Relaxed surfaces of BiInO4 (P2/c)

Miller indices refer to the conventional cell with roughly a = 4.9 Å, b = 5.9 Å, c = 5.4 Å, beta = 90.5°. A slab's termination, or an adsorbate's site, needn't be the most stable one. Unless it was free, the lattice is the bulk crystal's, which may come from another functional.

A (110) slab (6 Bi, 6 In and 24 O atoms), relaxed in r2SCAN with the first 14 atoms held:
36
Lattice="5.3949 0 0 0.1433 7.68 0 0 0 25.7707" pbc="T T F"
O 2.218 0.935 10.974
O 0.41 4.776 11.013
Bi 4.046 3.712 11.59
In 4.118 7.562 11.598
O 4.916 1.867 11.758
O 3.107 5.668 11.764
O 2.288 3.326 12.736
O 0.479 7.127 12.742
In 1.277 1.432 12.902
Bi 1.349 5.282 12.91
O 3.033 0.379 13.526
O 4.985 4.218 13.487
O 0.266 1.593 14.797
O 2.218 5.432 14.757
O 0.211 0.945 7.333
Bi 4.286 6.958 7.635
O 5.27 4.729 7.697
O 3.042 1.294 7.912
In 4.457 2.818 8.048
O 2.314 6.521 8.691
Bi 1.374 0.788 9.099
In 1.409 4.693 9.187
O 0.668 2.693 9.348
O 5.091 7.327 9.617
O 3.283 3.727 9.655
In 3.922 4.311 15.347
Bi 3.874 0.573 15.424
O 2.88 2.469 15.442
O 4.76 6.339 15.639
O 0.189 4.023 16.533
In 1.197 5.944 16.544
O 2.127 0.102 16.629
Bi 1.137 2.146 16.725
O 4.848 1.036 17.278
O 2.72 4.593 17.397
O 2.356 3.491 18.113

A (102) slab (20 Bi, 20 In and 80 O atoms), relaxed in r2SCAN:
120
Lattice="11.4044 0 0 0 11.7537 0 0 0 26.1545" pbc="T T F"
Bi 7.271 1.43 7.297
Bi 1.569 4.447 7.297
O 5.598 5.983 7.939
O 11.167 8.375 7.859
O 9.861 8.684 7.85
O 4.158 8.946 7.85
O 5.465 9.255 7.859
O 11.3 11.647 7.939
O 5.545 0.478 8.066
O 0.268 2.81 8.079
O 5.97 3.067 8.079
O 11.247 5.399 8.066
O 2.178 6.466 8.236
O 7.88 11.164 8.236
O 2.596 0.776 8.317
O 8.298 5.101 8.317
In 4.192 1.998 8.597
In 9.895 3.878 8.597
O 8.675 2.106 8.667
O 2.973 3.771 8.667
In 4.076 6.981 8.803
In 9.778 10.65 8.803
Bi 0.857 1.091 9.251
Bi 6.559 4.786 9.251
Bi 0.473 6.979 9.444
Bi 6.175 10.652 9.444
O 10.084 0.426 10.454
O 4.382 5.451 10.454
O 10.051 6.431 10.5
O 4.349 8.261 10.491
O 10.051 9.369 10.491
O 4.349 11.2 10.5
O 4.318 2.43 10.639
O 10.02 3.447 10.639
O 6.856 6.524 10.712
O 1.153 11.106 10.712
O 6.76 0.582 10.767
In 8.499 1.871 10.778
In 2.797 4.006 10.778
O 1.058 5.295 10.767
In 8.528 7.827 10.83
In 2.826 9.804 10.83
O 1.394 2.274 10.893
O 7.096 3.603 10.893
O 1.505 8.135 10.91
O 7.208 9.495 10.91
Bi 5.013 1.001 11.892
Bi 10.715 4.876 11.892
Bi 5.084 6.867 11.883
Bi 10.786 10.764 11.883
O 3.166 0.602 12.922
O 8.58 2.277 12.865
O 2.878 3.6 12.865
O 8.869 5.275 12.922
O 3.194 6.493 12.925
O 8.678 8.2 12.886
O 2.976 9.431 12.886
O 8.896 11.137 12.925
In 1.479 1.933 13.043
In 7.181 3.944 13.043
In 1.536 7.81 13.111
In 7.238 9.82 13.111
O 11.225 0.616 13.229
O 5.523 5.26 13.229
O 11.253 6.479 13.232
O 5.55 11.152 13.232
O 5.741 2.323 13.268
O 0.039 3.554 13.268
O 5.839 8.154 13.29
O 0.136 9.477 13.29
Bi 9.335 0.99 14.271
Bi 3.633 4.887 14.271
Bi 9.406 6.877 14.263
Bi 3.704 10.753 14.263
O 1.509 2.259 15.244
O 7.211 3.618 15.244
In 5.891 1.95 15.324
In 0.189 3.927 15.324
O 1.621 8.151 15.262
O 7.323 9.48 15.262
O 7.563 0.648 15.443
O 1.861 5.229 15.443
O 7.659 6.459 15.388
In 5.92 7.748 15.377
In 0.218 9.882 15.377
O 1.957 11.172 15.388
O 10.101 8.307 15.515
O 4.399 9.324 15.515
O 4.368 0.554 15.654
O 10.07 2.385 15.663
O 4.368 3.492 15.663
O 10.07 5.323 15.654
O 4.335 6.303 15.7
O 10.037 11.328 15.7
Bi 2.541 1.102 16.71
Bi 8.244 4.775 16.71
Bi 2.158 6.968 16.903
Bi 7.86 10.663 16.903
In 10.343 1.104 17.351
In 4.641 4.773 17.351
O 5.744 7.982 17.487
O 0.042 9.648 17.487
In 10.227 7.875 17.557
In 4.524 9.755 17.557
O 0.419 6.653 17.837
O 6.121 10.978 17.837
O 0.836 0.589 17.918
O 6.539 5.287 17.918
O 8.874 6.354 18.088
O 2.747 8.687 18.075
O 8.449 8.944 18.075
O 3.172 11.276 18.088
O 8.821 0.106 18.215
O 3.119 5.77 18.215
O 3.252 2.498 18.295
O 4.558 2.807 18.304
O 10.261 3.07 18.304
O 8.954 3.379 18.295
Bi 7.148 7.307 18.858
Bi 1.446 10.323 18.858

A (110) slab (6 Bi, 6 In and 24 O atoms), relaxed in r2SCAN:
36
Lattice="5.3949 0 0 0.1433 7.68 0 0 0 24.5789" pbc="T T F"
O 2.665 7.335 7.247
O 0.442 3.375 7.276
O 5.12 0.494 7.929
O 3.214 4.255 7.897
Bi 4.221 2.32 8.018
In 4.18 6.224 7.964
O 0.604 5.767 8.874
O 2.412 1.969 9.018
In 1.475 0.022 9.051
Bi 1.455 3.915 9.095
O 5.112 2.86 9.823
O 3.319 6.686 9.874
O 2.346 4.086 10.949
O 0.43 0.216 11.006
In 4.1 3.081 11.702
Bi 4.198 6.899 11.696
O 3.12 1.18 11.787
O 5.056 5.045 11.793
O 0.482 2.635 12.786
O 2.419 6.5 12.792
Bi 1.34 0.781 12.883
In 1.438 4.6 12.876
O 3.192 3.594 13.63
O 5.109 7.464 13.573
O 2.219 0.994 14.705
O 0.426 4.82 14.756
Bi 4.083 3.765 15.483
In 4.063 7.658 15.527
O 3.126 5.711 15.561
O 4.934 1.913 15.705
In 1.358 1.456 16.614
Bi 1.317 5.36 16.561
O 2.324 3.425 16.682
O 0.419 7.186 16.65
O 2.873 0.345 17.332
O 5.097 4.305 17.302

A (111) slab (8 Bi, 8 In and 32 O atoms), relaxed in r2SCAN:
48
Lattice="7.4241 0 0 3.3996 6.8881 0 0 0 27.218" pbc="T T F"
O 3.752 5.943 7.365
O 4.838 5.179 7.721
O 4.595 0.187 8.574
O 2.392 1.638 8.554
O 6.636 1.744 8.709
Bi 4.354 2.504 8.689
In 6.168 6.325 9.036
Bi 9.949 6.521 9.131
In 8.247 2.852 9.347
O 2.272 4.428 9.682
O 4.427 6.554 10.026
O 6.767 4.445 10.1
O 4.236 2.576 10.763
O 6.315 0.15 11.276
O 1.189 2.33 11.338
In 2.74 3.861 11.766
O 6.477 6.747 11.76
Bi 0.947 0.385 11.968
Bi 6.477 4.588 12.216
In 4.735 1.169 12.282
O 4.391 5.124 12.341
O 8.492 4.776 12.838
O 6.193 2.682 12.964
O 3.24 2.417 13.274
O 0.784 0.723 13.944
O 5.255 0.458 14.254
O 6.356 5.253 14.38
In 6.714 1.971 14.936
O 3.033 4.904 14.877
Bi 8.371 5.44 15.002
Bi 3.078 2.755 15.25
O 8.371 3.281 15.458
In 4.684 6.167 15.452
O 2.836 0.81 15.88
O 5.134 2.99 15.942
O 7.212 0.564 16.455
O 8.081 5.583 17.118
O 2.997 3.474 17.192
O 5.152 5.6 17.536
In 3.202 0.288 17.871
Bi 4.899 3.507 18.087
In 8.68 3.703 18.182
Bi 7.094 0.636 18.529
O 4.812 1.396 18.509
O 6.854 2.953 18.644
O 1.632 1.502 18.664
O 2.586 4.849 19.497
O 3.672 4.085 19.853

A (11-1) slab (8 Bi, 8 In and 32 O atoms), relaxed in r2SCAN with the first 18 atoms held:
48
Lattice="7.2128 0 0 -3.2848 6.9436 0 0 0 26.8012" pbc="T T F"
O 2.731 0.688 11.277
In 0.66 0.152 11.368
Bi -0.982 3.614 11.361
O 5.802 0.302 11.89
O 4.775 5.069 12.069
O 0.473 4.881 12.367
O 2.811 3.097 13.013
O 5.722 2.91 13.311
O 0.767 0.733 13.49
In 5.909 0.883 14.012
Bi 4.267 4.365 14.019
O 3.838 0.347 14.104
O 2.731 5.662 14.407
Bi 2.303 1.644 14.491
In 0.66 5.126 14.498
O -1.41 5.276 15.02
O 0.847 3.099 15.199
O 3.758 2.911 15.497
O 1.133 4.713 6.911
O 4.634 4.005 7.548
Bi 1.205 1.103 7.767
In -0.577 4.356 7.813
O -0.537 2.231 7.859
Bi 2.81 5.392 8.028
In 4.628 2.079 8.416
O 2.529 2.375 8.717
O 4.561 0.049 8.854
O -2.732 6.817 9.265
O -0.487 4.966 9.846
O 2.358 4.854 10.077
O 4.674 2.717 10.408
O 0.527 2.313 10.923
In 2.584 2.87 10.89
Bi 0.982 6.331 10.859
O 6.117 1.201 16.076
O 1.833 0.931 16.432
O 0.802 5.704 16.694
In -1.321 5.831 17.136
Bi 0.392 2.437 17.223
O 3.834 5.289 17.451
Bi 2.364 6.755 17.524
In 3.861 3.131 17.597
O -1.251 3.697 17.647
O 1.901 3.286 18.259
O 4.266 1.169 18.399
O -0.136 0.915 18.563
O -0.965 6.692 19.177
O 0.247 6.914 19.461

A (11-1) slab (8 Bi, 8 In and 32 O atoms), relaxed in r2SCAN with the first 18 atoms held:
48
Lattice="7.2128 0 0 -3.2848 6.9436 0 0 0 26.8012" pbc="T T F"
O 2.731 0.688 11.277
In 0.66 0.152 11.368
Bi -0.982 3.614 11.361
O 5.802 0.302 11.89
O 4.775 5.069 12.069
O 0.473 4.881 12.367
O 2.811 3.097 13.013
O 5.722 2.91 13.311
O 0.767 0.733 13.49
In 5.909 0.883 14.012
Bi 4.267 4.365 14.019
O 3.838 0.347 14.104
O 2.731 5.662 14.407
Bi 2.303 1.644 14.491
In 0.66 5.126 14.498
O -1.41 5.276 15.02
O 0.847 3.099 15.199
O 3.758 2.911 15.497
O 1.138 4.716 6.913
O 4.636 4.008 7.55
Bi 1.206 1.106 7.763
In -0.574 4.358 7.815
O -0.536 2.234 7.855
Bi 2.813 5.389 8.038
In 4.63 2.078 8.417
O 2.531 2.374 8.716
O 4.568 0.048 8.858
O -2.734 6.817 9.26
O -0.486 4.968 9.845
O 2.359 4.851 10.081
O 4.675 2.718 10.406
O 0.526 2.312 10.916
In 2.585 2.868 10.894
Bi 0.983 6.33 10.864
O 6.087 1.163 16.142
O 1.819 0.945 16.439
O 0.817 5.709 16.598
In -1.22 5.873 17.139
Bi 0.376 2.449 17.22
O 3.945 5.379 17.434
In 3.863 3.281 17.55
Bi 2.373 6.706 17.639
O -1.247 3.726 17.656
O 1.902 3.383 18.197
O 3.946 1.205 18.375
O -0.167 1.048 18.649
O -0.579 6.507 19.216
O 3.167 0.784 19.439
